Relaxed structures: Im-3m Na(110) on Cmcm BaPd(010)

13 cells of Na(110) on 8 of BaPd(010), with [1-1-2] along [10-2]; the film is strained by +2.9% and −2.1% in the plane and −0.7% along its normal. The learned potential PET-MAD placed the film on the substrate, for up to three pairs of terminations. DFT then relaxed up to 6 Å on each side of the interface, with the rest of the substrate held and the rest of the film rigid, and the same atoms of each slab alone.

The interface (Ba32Na52Pd32), relaxed in r2SCAN+rVV10:
116
Lattice="4.3947 9.2219 0 -13.1841 9.2219 0 0 0 34.56" pbc="T T F"
Ba -6.592 5.771 6.839
Ba -2.197 5.771 6.839
Ba 2.198 5.771 6.839
Ba -10.986 10.382 6.839
Ba -6.592 10.382 6.839
Ba -2.197 10.382 6.839
Ba 2.198 10.382 6.839
Ba -6.592 14.993 6.839
Pd -4.398 3.467 7.819
Pd -0.003 3.467 7.819
Pd -8.793 8.078 7.819
Pd -4.398 8.078 7.819
Pd -0.003 8.078 7.819
Pd -8.793 12.689 7.819
Pd -4.398 12.689 7.819
Pd -8.793 17.3 7.819
Pd 0.003 1.16 9.32
Pd -4.392 5.771 9.32
Pd 0.003 5.771 9.32
Pd -8.786 10.382 9.32
Pd -4.392 10.382 9.32
Pd 0.003 10.382 9.32
Pd -8.786 14.993 9.32
Pd -4.392 14.993 9.32
Ba -2.2 3.462 10.158
Ba -10.989 8.073 10.158
Ba -6.594 8.073 10.158
Ba -2.2 8.073 10.158
Ba 2.195 8.073 10.158
Ba -10.989 12.684 10.158
Ba -6.594 12.684 10.158
Ba -2.2 12.684 10.158
Ba -0.011 1.143 12.74
Ba -4.405 5.77 12.736
Ba -0.008 5.76 12.714
Ba -8.792 10.384 12.719
Ba -4.385 10.389 12.729
Ba -0.001 10.382 12.743
Ba -8.774 14.972 12.734
Ba -4.392 14.996 12.758
Pd -2.232 3.469 13.537
Pd -2.184 8.079 13.534
Pd 2.204 8.068 13.531
Pd -10.989 12.66 13.537
Pd -11.005 8.075 13.557
Pd -6.605 8.094 13.552
Pd -6.568 12.676 13.56
Pd -2.185 12.685 13.554
Pd 2.189 5.722 15.134
Pd -6.589 5.81 15.21
Pd -2.219 5.78 15.19
Pd -11.052 10.396 15.195
Pd -6.547 10.39 15.205
Pd -2.17 10.358 15.226
Pd 2.188 10.381 15.197
Pd -6.549 14.971 15.2
Ba -0.092 3.476 15.924
Ba -4.367 8.092 15.919
Ba -4.429 3.471 16.019
Ba 0.05 8.043 15.952
Ba -8.85 8.172 15.956
Ba -8.742 12.639 15.968
Ba -4.29 12.672 15.995
Ba -8.822 17.222 15.994
Na 2.034 5.318 18.216
Na -6.522 6.434 18.3
Na -11.502 10.509 18.394
Na 2.154 10.627 18.424
Na -2.322 5.818 18.452
Na -2.166 9.744 18.488
Na -6.226 10.457 18.478
Na -6.132 14.723 18.452
Na -2.012 12.782 19.49
Na -9.096 8.573 19.749
Na -8.663 16.538 19.712
Na 0.828 7.85 19.831
Na -8.876 12.461 19.79
Na -0.547 3.787 20.9
Na -4.53 8.122 20.931
Na -4.08 4.734 21.773
Na -7.729 6.031 21.839
Na -0.325 10.579 21.784
Na 3.145 9.571 21.937
Na -3.904 11.5 21.868
Na 2.606 5.653 22.04
Na -10.948 11.184 22.024
Na -6.806 13.562 21.969
Na -1.295 7.154 22.063
Na -7.37 9.961 22.137
Na -6.705 16.969 22.269
Na -2.88 2.404 24.833
Na 0.838 4.532 24.833
Na -2.542 5.951 24.833
Na -5.923 7.369 24.833
Na 1.176 8.079 24.833
Na -9.303 8.788 24.833
Na -2.204 9.498 24.833
Na -12.684 10.207 24.833
Na -5.585 10.916 24.833
Na -8.965 12.335 24.833
Na -1.866 13.044 24.833
Na -5.247 14.463 24.833
Na -8.627 15.882 24.833
Na -1.021 3.472 27.766
Na -4.401 4.891 27.766
Na -7.782 6.309 27.766
Na -0.683 7.019 27.766
Na -4.063 8.438 27.766
Na 3.036 9.147 27.766
Na -7.444 9.856 27.766
Na -0.345 10.566 27.766
Na -10.824 11.275 27.766
Na -3.725 11.984 27.766
Na -7.106 13.403 27.766
Na -10.486 14.822 27.766
Na -6.768 16.95 27.766

The strained slab of Im-3m Na(110) alone (Na52), relaxed in r2SCAN+rVV10:
52
Lattice="4.3947 9.2219 0 -13.1841 9.2219 0 0 0 22.4" pbc="T T F"
Na -2.863 2.431 6.826
Na -9.307 8.799 6.825
Na -2.196 9.515 6.843
Na -12.677 10.196 6.841
Na -5.258 14.474 6.837
Na 0.847 4.545 6.864
Na -2.537 5.983 6.867
Na -5.916 7.377 6.867
Na 1.176 8.099 6.857
Na -5.585 10.931 6.857
Na -8.959 12.335 6.854
Na -1.868 13.056 6.865
Na -8.62 15.878 6.857
Na -1.014 3.468 9.718
Na -4.385 4.9 9.729
Na -7.778 6.305 9.733
Na -0.669 7.018 9.722
Na -4.05 8.447 9.73
Na 3.042 9.152 9.724
Na -7.439 9.858 9.72
Na -0.337 10.569 9.714
Na -10.822 11.269 9.722
Na -3.731 11.991 9.728
Na -7.105 13.409 9.717
Na -10.48 14.829 9.738
Na -6.756 16.952 9.72
Na -2.873 2.413 12.641
Na 0.846 4.541 12.641
Na -2.535 5.96 12.641
Na -5.916 7.379 12.641
Na 1.184 8.088 12.641
Na -9.296 8.798 12.641
Na -2.197 9.507 12.641
Na -12.677 10.216 12.641
Na -5.577 10.926 12.641
Na -8.958 12.345 12.641
Na -1.859 13.054 12.641
Na -5.239 14.473 12.641
Na -8.62 15.891 12.641
Na -1.014 3.481 15.575
Na -4.394 4.9 15.575
Na -7.775 6.319 15.575
Na -0.675 7.028 15.575
Na -4.056 8.447 15.575
Na 3.043 9.156 15.575
Na -7.437 9.866 15.575
Na -0.337 10.575 15.575
Na -10.817 11.284 15.575
Na -3.718 11.994 15.575
Na -7.098 13.413 15.575
Na -10.479 14.831 15.575
Na -6.76 16.959 15.575
